Relaxed structures from a DFT study of CF adsorbed on Ru(0001), with a full layer of H in fcc hollows

They can include metastable forms and reference structures, such as a clean host or a free molecule. Learned potentials proposed many of the starting structures, and made any amorphous part.

A slab (CFH16Ru64), relaxed in rev-vdW-DF2 with the first 32 atoms held:
82
Lattice="10.8452 0 0 -5.4226 9.3922 0 0 0 24.1272" pbc="T T F"
Ru 0 1.565 5.027
Ru 2.711 1.565 5.027
Ru 5.423 1.565 5.027
Ru 8.134 1.565 5.027
Ru -1.356 3.914 5.027
Ru 1.356 3.914 5.027
Ru 4.066 3.914 5.027
Ru 6.779 3.914 5.027
Ru -2.711 6.262 5.027
Ru 0 6.262 5.027
Ru 2.711 6.262 5.027
Ru 5.423 6.262 5.027
Ru -4.066 8.609 5.027
Ru -1.356 8.609 5.027
Ru 1.356 8.609 5.027
Ru 4.066 8.609 5.027
Ru 1.356 0.783 7.164
Ru 4.066 0.783 7.164
Ru 6.779 0.783 7.164
Ru 9.49 0.783 7.164
Ru 0 3.131 7.164
Ru 2.711 3.131 7.164
Ru 5.423 3.131 7.164
Ru 8.134 3.131 7.164
Ru -1.356 5.479 7.164
Ru 1.356 5.479 7.164
Ru 4.066 5.479 7.164
Ru 6.779 5.479 7.164
Ru -2.711 7.827 7.164
Ru 0 7.827 7.164
Ru 2.711 7.827 7.164
Ru 5.423 7.827 7.164
Ru 0.003 1.565 9.279
Ru 2.716 1.565 9.278
Ru 5.423 1.567 9.285
Ru 8.143 1.566 9.288
Ru -1.357 3.92 9.254
Ru 1.361 3.912 9.275
Ru 4.075 3.922 9.253
Ru 6.781 3.908 9.279
Ru -2.703 6.26 9.283
Ru 0.004 6.254 9.284
Ru 2.718 6.253 9.284
Ru 5.421 6.258 9.286
Ru -4.066 8.595 9.252
Ru -1.355 8.608 9.289
Ru 1.358 8.602 9.273
Ru 4.075 8.613 9.29
Ru 4.092 0.764 11.387
Ru 6.785 0.779 11.395
Ru 9.47 0.762 11.398
Ru 5.426 3.131 11.39
Ru 8.141 3.13 11.389
Ru -1.373 5.471 11.388
Ru 4.091 5.474 11.389
Ru 6.783 5.475 11.39
Ru -2.711 7.821 11.389
Ru -0.003 7.846 11.391
Ru 2.727 7.845 11.388
Ru 5.427 7.823 11.389
Ru 1.361 0.803 11.469
Ru 0.024 3.085 11.457
Ru 2.698 3.089 11.457
Ru 1.364 5.497 11.523
H 6.782 2.345 12.428
H -0.019 4.674 12.428
H 2.73 4.673 12.436
H 5.438 4.695 12.444
H 8.13 4.699 12.441
H -4.06 7.032 12.437
H -1.353 7.042 12.43
H 4.072 7.039 12.434
H 1.355 7.062 12.429
H -1.347 2.371 12.455
H 4.073 2.366 12.454
H -5.389 9.376 12.457
H -2.73 9.371 12.454
H 0.004 9.388 12.45
H 2.717 9.388 12.457
C 1.359 2.349 12.774
H 1.358 5.498 13.134
F 1.361 2.354 14.103

A slab (CFH16Ru64), relaxed in vdW-DF2 with the first 32 atoms held:
82
Lattice="11.1785 0 0 -5.5893 9.6809 0 0 0 24.8688" pbc="T T F"
Ru 0 1.613 5.181
Ru 2.795 1.613 5.181
Ru 5.589 1.613 5.181
Ru 8.384 1.613 5.181
Ru -1.398 4.034 5.181
Ru 1.398 4.034 5.181
Ru 4.191 4.034 5.181
Ru 6.987 4.034 5.181
Ru -2.795 6.455 5.181
Ru 0 6.455 5.181
Ru 2.795 6.455 5.181
Ru 5.589 6.455 5.181
Ru -4.191 8.874 5.181
Ru -1.398 8.874 5.181
Ru 1.398 8.874 5.181
Ru 4.191 8.874 5.181
Ru 1.398 0.807 7.384
Ru 4.191 0.807 7.384
Ru 6.987 0.807 7.384
Ru 9.782 0.807 7.384
Ru 0 3.227 7.384
Ru 2.795 3.227 7.384
Ru 5.589 3.227 7.384
Ru 8.384 3.227 7.384
Ru -1.398 5.647 7.384
Ru 1.398 5.647 7.384
Ru 4.191 5.647 7.384
Ru 6.987 5.647 7.384
Ru -2.795 8.068 7.384
Ru 0 8.068 7.384
Ru 2.795 8.068 7.384
Ru 5.589 8.068 7.384
Ru -1.397 4.042 9.532
Ru 4.201 4.045 9.531
Ru -4.19 8.857 9.529
Ru 0.005 1.615 9.568
Ru 2.798 1.615 9.568
Ru 5.59 1.615 9.57
Ru 8.394 1.614 9.573
Ru 1.403 4.034 9.563
Ru 6.99 4.026 9.561
Ru 0.008 6.443 9.569
Ru 2.798 6.442 9.569
Ru 5.589 6.449 9.569
Ru -2.786 6.452 9.566
Ru -1.396 8.873 9.575
Ru 1.401 8.865 9.555
Ru 4.201 8.877 9.577
Ru 4.222 0.785 11.736
Ru 6.993 0.8 11.744
Ru 9.758 0.783 11.749
Ru 5.59 3.228 11.738
Ru 8.395 3.228 11.738
Ru -1.418 5.639 11.732
Ru 4.221 5.641 11.734
Ru 6.992 5.642 11.739
Ru -2.796 8.06 11.737
Ru -0.005 8.089 11.736
Ru 2.813 8.088 11.733
Ru 5.596 8.062 11.738
Ru 1.403 0.824 11.833
Ru 0.024 3.172 11.819
Ru 2.782 3.174 11.82
Ru 1.407 5.669 11.946
H 6.988 2.414 12.749
H -0.036 4.827 12.747
H 5.594 -0.001 12.783
H 8.387 -0.001 12.789
H -1.404 2.439 12.787
H 4.211 2.434 12.786
H 2.831 4.823 12.758
H 5.607 4.84 12.771
H 8.375 4.842 12.769
H 6.992 7.246 12.764
H -1.398 7.262 12.751
H 1.394 7.295 12.756
H 4.198 7.258 12.755
H -2.808 9.648 12.783
H -5.565 9.653 12.786
C 1.4 2.418 13.129
H 1.402 5.665 13.562
F 1.401 2.426 14.482

A slab (CFH16Ru64), relaxed in RPBE with the first 32 atoms held:
82
Lattice="10.939 0 0 -5.4695 9.4735 0 0 0 24.336" pbc="T T F"
Ru 0 1.579 5.07
Ru 2.735 1.579 5.07
Ru 5.47 1.579 5.07
Ru 8.204 1.579 5.07
Ru -1.368 3.947 5.07
Ru 1.368 3.947 5.07
Ru 4.102 3.947 5.07
Ru 6.837 3.947 5.07
Ru -2.735 6.316 5.07
Ru 0 6.316 5.07
Ru 2.735 6.316 5.07
Ru 5.469 6.316 5.07
Ru -4.102 8.684 5.07
Ru -1.368 8.684 5.07
Ru 1.368 8.684 5.07
Ru 4.102 8.684 5.07
Ru 1.368 0.79 7.226
Ru 4.102 0.79 7.226
Ru 6.837 0.79 7.226
Ru 9.572 0.79 7.226
Ru 0 3.158 7.226
Ru 2.735 3.158 7.226
Ru 5.469 3.158 7.226
Ru 8.204 3.158 7.226
Ru -1.368 5.526 7.226
Ru 1.368 5.526 7.226
Ru 4.102 5.526 7.226
Ru 6.837 5.526 7.226
Ru -2.735 7.895 7.226
Ru 0 7.895 7.226
Ru 2.735 7.895 7.226
Ru 5.47 7.895 7.226
Ru -1.369 3.955 9.331
Ru 4.11 3.957 9.33
Ru -4.101 8.669 9.328
Ru 0.003 1.58 9.358
Ru 2.739 1.58 9.357
Ru 5.469 1.581 9.364
Ru 8.213 1.58 9.366
Ru 1.372 3.945 9.351
Ru 6.839 3.941 9.356
Ru -2.726 6.314 9.361
Ru 0.003 6.308 9.36
Ru 2.741 6.308 9.36
Ru 5.467 6.312 9.364
Ru -1.367 8.683 9.368
Ru 1.369 8.676 9.351
Ru 4.11 8.687 9.37
Ru 4.128 0.77 11.484
Ru 6.843 0.785 11.493
Ru 9.55 0.768 11.496
Ru 5.473 3.159 11.487
Ru 8.211 3.158 11.487
Ru -1.387 5.519 11.485
Ru 4.128 5.522 11.486
Ru 6.841 5.522 11.487
Ru -2.734 7.887 11.487
Ru -0.004 7.915 11.488
Ru 2.751 7.914 11.485
Ru 5.473 7.889 11.487
Ru 1.372 0.812 11.572
Ru 0.027 3.109 11.562
Ru 2.717 3.113 11.563
Ru 1.375 5.547 11.635
H -1.362 2.393 12.536
H 4.111 2.388 12.534
H 6.839 2.365 12.508
H -0.009 4.725 12.512
H 2.743 4.724 12.522
H 5.485 4.736 12.524
H 8.199 4.74 12.521
H -4.096 7.092 12.516
H -1.367 7.105 12.509
H 1.365 7.111 12.516
H 4.108 7.102 12.513
H -2.754 9.449 12.533
H -5.437 9.454 12.536
H 0.004 9.47 12.532
H 2.739 9.469 12.538
C 1.371 2.366 12.877
H 1.371 5.554 13.239
F 1.372 2.368 14.216

A slab (CFH16Ru64), relaxed in rev-vdW-DF2 with the first 32 atoms held:
82
Lattice="10.8452 0 0 -5.4226 9.3922 0 0 0 24.1272" pbc="T T F"
Ru 0 1.565 5.027
Ru 2.711 1.565 5.027
Ru 5.423 1.565 5.027
Ru 8.134 1.565 5.027
Ru -1.356 3.914 5.027
Ru 1.356 3.914 5.027
Ru 4.066 3.914 5.027
Ru 6.779 3.914 5.027
Ru -2.711 6.262 5.027
Ru 0 6.262 5.027
Ru 2.711 6.262 5.027
Ru 5.423 6.262 5.027
Ru -4.066 8.609 5.027
Ru -1.356 8.609 5.027
Ru 1.356 8.609 5.027
Ru 4.066 8.609 5.027
Ru 1.356 0.783 7.164
Ru 4.066 0.783 7.164
Ru 6.779 0.783 7.164
Ru 9.49 0.783 7.164
Ru 0 3.131 7.164
Ru 2.711 3.131 7.164
Ru 5.423 3.131 7.164
Ru 8.134 3.131 7.164
Ru -1.356 5.479 7.164
Ru 1.356 5.479 7.164
Ru 4.066 5.479 7.164
Ru 6.779 5.479 7.164
Ru -2.711 7.827 7.164
Ru 0 7.827 7.164
Ru 2.711 7.827 7.164
Ru 5.423 7.827 7.164
Ru -0.005 1.561 9.282
Ru 2.719 1.565 9.298
Ru 5.428 1.565 9.271
Ru 8.136 1.571 9.263
Ru -1.353 3.905 9.275
Ru 1.36 3.912 9.288
Ru 4.072 3.91 9.272
Ru 6.789 3.914 9.29
Ru -2.71 6.262 9.278
Ru 0.002 6.257 9.277
Ru 2.726 6.263 9.281
Ru 5.432 6.253 9.262
Ru -4.068 8.598 9.283
Ru -1.352 8.606 9.286
Ru 1.368 8.614 9.281
Ru 4.08 8.612 9.287
Ru 1.385 0.795 11.356
Ru 4.091 0.784 11.395
Ru 6.782 0.786 11.388
Ru 0.011 3.131 11.396
Ru 2.729 3.143 11.398
Ru 5.427 3.127 11.391
Ru 8.148 3.129 11.396
Ru -1.347 5.478 11.393
Ru 1.365 5.476 11.393
Ru 4.076 5.472 11.387
Ru 6.791 5.48 11.395
Ru -2.701 7.825 11.393
Ru 0.009 7.825 11.391
Ru 2.684 7.801 11.378
Ru 9.557 0.751 11.496
Ru 5.432 7.887 11.497
H 8.115 0.032 12.405
H 4.076 2.344 12.446
H 6.787 2.344 12.435
H 1.378 2.422 12.422
H -2.701 4.695 12.437
H 0.006 4.693 12.436
H 2.728 4.704 12.444
H 5.434 4.694 12.434
H -1.347 7.037 12.436
H 1.36 7.04 12.45
H 4.085 7.006 12.41
H -2.628 9.365 12.42
H 0.023 9.389 12.439
H -1.336 2.314 12.463
H -4.077 7.072 12.464
C 5.001 9.14 13.093
F 0.636 0.355 13.802
H 4.33 8.756 13.874

A slab (CFH16Ru64), relaxed in vdW-DF2 with the first 32 atoms held:
82
Lattice="11.1785 0 0 -5.5893 9.6809 0 0 0 24.8688" pbc="T T F"
Ru 0 1.613 5.181
Ru 2.795 1.613 5.181
Ru 5.589 1.613 5.181
Ru 8.384 1.613 5.181
Ru -1.398 4.034 5.181
Ru 1.398 4.034 5.181
Ru 4.191 4.034 5.181
Ru 6.987 4.034 5.181
Ru -2.795 6.455 5.181
Ru 0 6.455 5.181
Ru 2.795 6.455 5.181
Ru 5.589 6.455 5.181
Ru -4.191 8.874 5.181
Ru -1.398 8.874 5.181
Ru 1.398 8.874 5.181
Ru 4.191 8.874 5.181
Ru 1.398 0.807 7.384
Ru 4.191 0.807 7.384
Ru 6.987 0.807 7.384
Ru 9.782 0.807 7.384
Ru 0 3.227 7.384
Ru 2.795 3.227 7.384
Ru 5.589 3.227 7.384
Ru 8.384 3.227 7.384
Ru -1.398 5.647 7.384
Ru 1.398 5.647 7.384
Ru 4.191 5.647 7.384
Ru 6.987 5.647 7.384
Ru -2.795 8.068 7.384
Ru 0 8.068 7.384
Ru 2.795 8.068 7.384
Ru 5.589 8.068 7.384
Ru 8.389 1.62 9.545
Ru 5.602 6.446 9.544
Ru -0.008 1.609 9.568
Ru 2.807 1.615 9.582
Ru 5.595 1.613 9.552
Ru -1.393 4.025 9.561
Ru 1.402 4.032 9.575
Ru 4.197 4.03 9.554
Ru 6.999 4.035 9.577
Ru 0.002 6.449 9.562
Ru -2.794 6.456 9.563
Ru 2.81 6.455 9.567
Ru -4.195 8.86 9.568
Ru -1.392 8.871 9.573
Ru 1.41 8.878 9.566
Ru 4.209 8.878 9.576
Ru 1.432 0.823 11.69
Ru 4.223 0.81 11.747
Ru 6.986 0.813 11.735
Ru 0.009 3.226 11.748
Ru 2.818 3.244 11.749
Ru 5.592 3.224 11.74
Ru 8.402 3.226 11.746
Ru -1.39 5.646 11.744
Ru 1.407 5.646 11.744
Ru 4.202 5.638 11.735
Ru 7.001 5.652 11.745
Ru 2.76 8.039 11.721
Ru -2.786 8.067 11.745
Ru 0.009 8.066 11.743
Ru 9.859 0.772 11.873
Ru 5.6 8.137 11.876
H 8.357 0.04 12.726
H 1.425 2.496 12.742
H 4.207 7.215 12.733
H -2.711 9.662 12.741
H 4.199 2.419 12.778
H 6.994 2.422 12.759
H 9.797 2.391 12.802
H -2.783 4.843 12.765
H 0.004 4.839 12.763
H 5.602 4.838 12.759
H 2.807 4.85 12.773
H -4.2 7.287 12.803
H -1.391 7.256 12.762
H 1.397 7.256 12.783
H 0.02 9.676 12.772
C 5.143 9.415 13.491
F 0.632 0.355 14.209
H 4.486 9.038 14.271

A slab (CFH16Ru64), relaxed in RPBE with the first 32 atoms held:
82
Lattice="10.939 0 0 -5.4695 9.4735 0 0 0 24.336" pbc="T T F"
Ru 0 1.579 5.07
Ru 2.735 1.579 5.07
Ru 5.47 1.579 5.07
Ru 8.204 1.579 5.07
Ru -1.368 3.947 5.07
Ru 1.368 3.947 5.07
Ru 4.102 3.947 5.07
Ru 6.837 3.947 5.07
Ru -2.735 6.316 5.07
Ru 0 6.316 5.07
Ru 2.735 6.316 5.07
Ru 5.469 6.316 5.07
Ru -4.102 8.684 5.07
Ru -1.368 8.684 5.07
Ru 1.368 8.684 5.07
Ru 4.102 8.684 5.07
Ru 1.368 0.79 7.226
Ru 4.102 0.79 7.226
Ru 6.837 0.79 7.226
Ru 9.572 0.79 7.226
Ru 0 3.158 7.226
Ru 2.735 3.158 7.226
Ru 5.469 3.158 7.226
Ru 8.204 3.158 7.226
Ru -1.368 5.526 7.226
Ru 1.368 5.526 7.226
Ru 4.102 5.526 7.226
Ru 6.837 5.526 7.226
Ru -2.735 7.895 7.226
Ru 0 7.895 7.226
Ru 2.735 7.895 7.226
Ru 5.47 7.895 7.226
Ru 5.475 1.579 9.347
Ru 8.207 1.584 9.34
Ru 4.106 3.944 9.35
Ru 5.48 6.308 9.339
Ru -0.006 1.574 9.36
Ru 2.742 1.579 9.375
Ru -1.365 3.939 9.354
Ru 1.371 3.946 9.366
Ru 6.847 3.949 9.368
Ru -2.734 6.317 9.356
Ru 0.001 6.311 9.355
Ru 2.749 6.318 9.359
Ru -4.104 8.673 9.36
Ru -1.364 8.681 9.364
Ru 1.379 8.688 9.359
Ru 4.117 8.688 9.366
Ru 1.398 0.803 11.45
Ru 4.128 0.791 11.492
Ru 6.838 0.793 11.485
Ru 0.01 3.157 11.493
Ru 2.754 3.172 11.494
Ru 5.473 3.155 11.488
Ru 8.218 3.159 11.494
Ru -1.36 5.525 11.491
Ru 1.376 5.523 11.492
Ru 4.11 5.518 11.484
Ru 6.85 5.527 11.493
Ru -2.726 7.893 11.49
Ru 0.008 7.894 11.49
Ru 2.704 7.868 11.472
Ru 9.642 0.756 11.608
Ru 5.478 7.96 11.609
H 8.183 0.037 12.485
H 9.588 2.337 12.546
H 1.39 2.432 12.499
H 4.112 2.366 12.525
H 6.844 2.366 12.514
H -2.725 4.737 12.518
H 0.005 4.735 12.516
H 2.75 4.745 12.525
H 5.48 4.734 12.513
H -4.112 7.13 12.547
H -1.36 7.099 12.515
H 1.368 7.101 12.53
H 4.121 7.064 12.491
H -2.662 9.454 12.497
H 0.022 9.47 12.521
C 5.021 9.207 13.219
F 0.581 0.326 13.983
H 4.328 8.809 13.972
